Relaxed structures: Pm-3m LiTl(110) on R-3c Ga2O3(0001)

5 cells of LiTl(110) on 4 of Ga2O3(0001), with [1-10] along [1-210]; the film is strained by +2.8% and +0.7% in the plane and −0.5% along its normal. The learned potential PET-MAD placed the film on the substrate, for up to three pairs of terminations. DFT then relaxed up to 6 Å on each side of the interface, with the rest of the substrate held and the rest of the film rigid, and the same atoms of each slab alone.

The interface (64 Ga, 25 Li, 96 O and 25 Tl atoms), relaxed in r2SCAN+rVV10:
210
Lattice="4.9855 0 0 0 17.2702 0 0 0 43.2" pbc="T T F"
Ga 0 2.878 7.332
Ga 2.492 7.196 7.332
Ga 0 11.513 7.332
Ga 2.492 15.831 7.332
O 1.554 0.06 7.467
O 4.154 1.317 7.467
O 1.766 2.94 7.466
O 4.047 4.377 7.467
O 1.662 5.635 7.467
O 4.259 7.258 7.466
O 1.554 8.695 7.467
O 4.154 9.952 7.467
O 1.766 11.575 7.466
O 4.047 13.012 7.467
O 1.662 14.27 7.467
O 4.259 15.893 7.466
Ga 2.492 1.438 8.355
Ga 4.984 5.756 8.355
Ga 2.492 10.073 8.355
Ga 4.984 14.391 8.355
Ga 4.985 0 8.709
Ga 2.492 4.318 8.709
Ga 4.985 8.635 8.709
Ga 2.492 12.953 8.709
O 3.268 0.106 9.705
O 0.952 1.434 9.707
O 3.258 2.776 9.705
O 0.775 4.424 9.705
O 3.445 5.751 9.707
O 0.765 7.094 9.705
O 3.268 8.742 9.705
O 0.952 10.069 9.707
O 3.258 11.411 9.705
O 0.775 13.059 9.705
O 3.445 14.386 9.707
O 0.765 15.729 9.705
Ga 4.985 2.879 10.562
Ga 2.492 7.196 10.562
Ga 4.985 11.514 10.562
Ga 2.492 15.831 10.562
Ga 2.493 1.44 11.125
Ga 0 5.757 11.125
Ga 2.493 10.075 11.125
Ga 0 14.392 11.125
O 4.229 1.568 11.956
O 1.513 2.878 11.956
O 4.229 4.188 11.956
O 1.736 5.886 11.956
O 4.005 7.196 11.956
O 1.736 8.506 11.956
O 4.229 10.203 11.956
O 1.513 11.514 11.956
O 4.229 12.823 11.956
O 1.736 14.521 11.956
O 4.005 15.831 11.956
O 1.736 17.141 11.956
Ga 0 0 12.78
Ga 2.493 4.318 12.78
Ga 0 8.635 12.78
Ga 2.493 12.953 12.78
Ga 0 2.878 13.369
Ga 2.493 7.196 13.369
Ga 0 11.514 13.369
Ga 2.493 15.831 13.369
O 3.473 0 14.193
O 0.756 1.31 14.193
O 3.249 3.008 14.193
O 0.98 4.318 14.193
O 3.249 5.628 14.193
O 0.756 7.325 14.193
O 3.473 8.635 14.193
O 0.756 9.945 14.193
O 3.249 11.643 14.193
O 0.98 12.953 14.193
O 3.249 14.263 14.193
O 0.756 15.96 14.193
Ga 2.493 1.439 15.017
Ga 0 5.757 15.017
Ga 2.493 10.074 15.017
Ga 0 14.392 15.017
Ga 0 0 15.606
Ga 2.493 4.318 15.606
Ga 0 8.635 15.606
Ga 2.493 12.953 15.606
O 1.736 0.129 16.43
O 4.005 1.439 16.43
O 1.736 2.749 16.43
O 4.229 4.447 16.43
O 1.513 5.757 16.43
O 4.229 7.067 16.43
O 1.736 8.764 16.43
O 4.005 10.074 16.43
O 1.736 11.384 16.43
O 4.229 13.082 16.43
O 1.513 14.392 16.43
O 4.229 15.702 16.43
Ga 0 2.878 17.254
Ga 2.493 7.196 17.254
Ga 0 11.514 17.254
Ga 2.493 15.831 17.254
Ga 2.493 1.439 17.843
Ga 0 5.757 17.843
Ga 2.493 10.074 17.843
Ga 0 14.392 17.843
O 0.762 1.559 18.651
O 3.474 2.872 18.656
O 0.765 4.18 18.653
O 3.25 5.889 18.653
O 0.98 7.197 18.661
O 3.249 8.508 18.661
O 0.752 10.206 18.666
O 3.472 11.515 18.663
O 0.759 12.832 18.666
O 3.242 14.522 18.672
O 0.985 15.833 18.669
O 3.242 17.135 18.662
Ga 4.982 0.003 19.425
Ga 2.502 4.324 19.466
Ga 4.982 8.632 19.49
Ga 2.489 12.942 19.486
Ga 0.011 2.891 20.064
Ga 2.489 7.198 20.082
Ga 4.979 11.505 20.082
Ga 2.502 15.82 20.082
O 1.564 0.017 20.927
O 4.251 1.302 20.866
O 1.732 2.965 20.887
O 4.012 4.32 20.858
O 1.714 5.619 20.873
O 4.229 7.316 20.893
O 1.52 8.64 20.896
O 4.209 9.952 20.911
O 1.731 11.639 20.902
O 4.004 12.959 20.897
O 1.711 14.295 20.929
O 4.258 15.944 20.89
Ga 2.544 1.455 21.768
Ga 4.977 5.752 21.765
Ga 2.485 10.063 21.787
Ga 4.966 14.376 21.789
Ga 0.03 0.009 22.176
Ga 2.483 4.319 22.26
Ga 4.978 8.618 22.307
Ga 2.484 12.949 22.288
O 3.221 2.77 23.072
O 0.799 4.424 23.119
O 3.458 5.712 23.088
O 0.751 7.096 23.143
O 0.956 10.039 23.13
O 3.44 14.37 23.135
O 3.36 0.137 23.161
O 3.29 8.739 23.189
O 3.225 11.428 23.151
O 0.788 13.092 23.151
O 0.888 1.344 23.311
O 0.704 15.825 23.28
Ga 4.949 2.919 23.831
Ga 2.5 7.156 23.813
Ga 4.984 11.503 23.761
Ga 2.513 15.847 23.807
Li 2.511 1.486 24.305
Li 0.004 5.746 24.289
Li 2.484 10.074 24.328
Li 4.956 14.338 24.346
Li 0.07 0.043 24.644
Tl 3.997 3.31 26.341
Tl 2.582 6.196 26.387
Tl 0.073 11.177 26.432
Tl 2.596 13.213 26.491
Tl 2.626 16.301 26.463
Li 2.675 1.112 28.343
Tl 0.155 6.08 28.346
Tl 0.155 16.542 28.314
Li 2.603 4.399 28.597
Li 2.662 11.158 28.559
Li 2.676 7.823 28.748
Tl 0.179 9.366 28.758
Tl 0.183 13.182 28.778
Tl 0.168 2.616 28.925
Li 2.683 14.902 28.875
Li 0.218 0.965 31.102
Tl 2.711 2.692 31.102
Li 0.218 4.419 31.102
Tl 2.711 6.146 31.102
Li 0.218 7.873 31.102
Tl 2.711 9.6 31.102
Li 0.218 11.327 31.102
Tl 2.711 13.054 31.102
Li 0.218 14.781 31.102
Tl 2.711 16.508 31.102
Li 2.708 0.963 33.389
Li 2.708 4.417 33.389
Li 2.708 7.871 33.389
Li 2.708 11.325 33.389
Li 2.708 14.78 33.389
Tl 0.215 2.688 33.567
Tl 0.215 6.142 33.567
Tl 0.215 9.596 33.567
Tl 0.215 13.05 33.567
Tl 0.215 16.504 33.567
Tl 2.691 2.684 35.814
Tl 2.691 6.138 35.814
Tl 2.691 9.592 35.814
Tl 2.691 13.046 35.814
Tl 2.691 16.5 35.814
Li 0.202 0.961 35.926
Li 0.202 4.415 35.926
Li 0.202 7.869 35.926
Li 0.202 11.323 35.926
Li 0.202 14.777 35.926

The strained slab of Pm-3m LiTl(110) alone (25 Li and 25 Tl atoms), relaxed in r2SCAN+rVV10:
50
Lattice="4.9855 0 0 0 17.2702 0 0 0 23.04" pbc="T T F"
Li 0.399 1.356 6.695
Li 0.397 4.813 6.711
Li 0.409 8.264 6.706
Li 0.407 11.716 6.699
Li 0.406 15.171 6.701
Tl 2.887 3.079 6.801
Tl 2.898 6.529 6.809
Tl 2.898 9.993 6.804
Tl 2.895 13.439 6.796
Tl 2.896 16.893 6.801
Tl 0.412 3.079 9.063
Tl 0.419 6.54 9.068
Tl 0.409 9.995 9.065
Tl 0.408 13.443 9.058
Tl 0.408 16.901 9.063
Li 2.91 1.358 9.229
Li 2.917 4.81 9.231
Li 2.907 8.271 9.226
Li 2.906 11.725 9.232
Li 2.898 15.173 9.227
Li 0.41 1.359 11.521
Tl 2.903 3.086 11.521
Li 0.41 4.813 11.521
Tl 2.903 6.54 11.521
Li 0.41 8.267 11.521
Tl 2.903 9.994 11.521
Li 0.41 11.721 11.521
Tl 2.903 13.448 11.521
Li 0.41 15.175 11.521
Tl 2.903 16.902 11.521
Li 2.9 1.357 13.808
Li 2.9 4.812 13.808
Li 2.9 8.266 13.808
Li 2.9 11.72 13.808
Li 2.9 15.174 13.808
Tl 0.407 3.082 13.986
Tl 0.407 6.536 13.986
Tl 0.407 9.99 13.986
Tl 0.407 13.444 13.986
Tl 0.407 16.898 13.986
Tl 2.883 3.078 16.233
Tl 2.883 6.532 16.233
Tl 2.883 9.986 16.233
Tl 2.883 13.44 16.233
Tl 2.883 16.894 16.233
Li 0.394 1.355 16.345
Li 0.394 4.809 16.345
Li 0.394 8.263 16.345
Li 0.394 11.717 16.345
Li 0.394 15.171 16.345
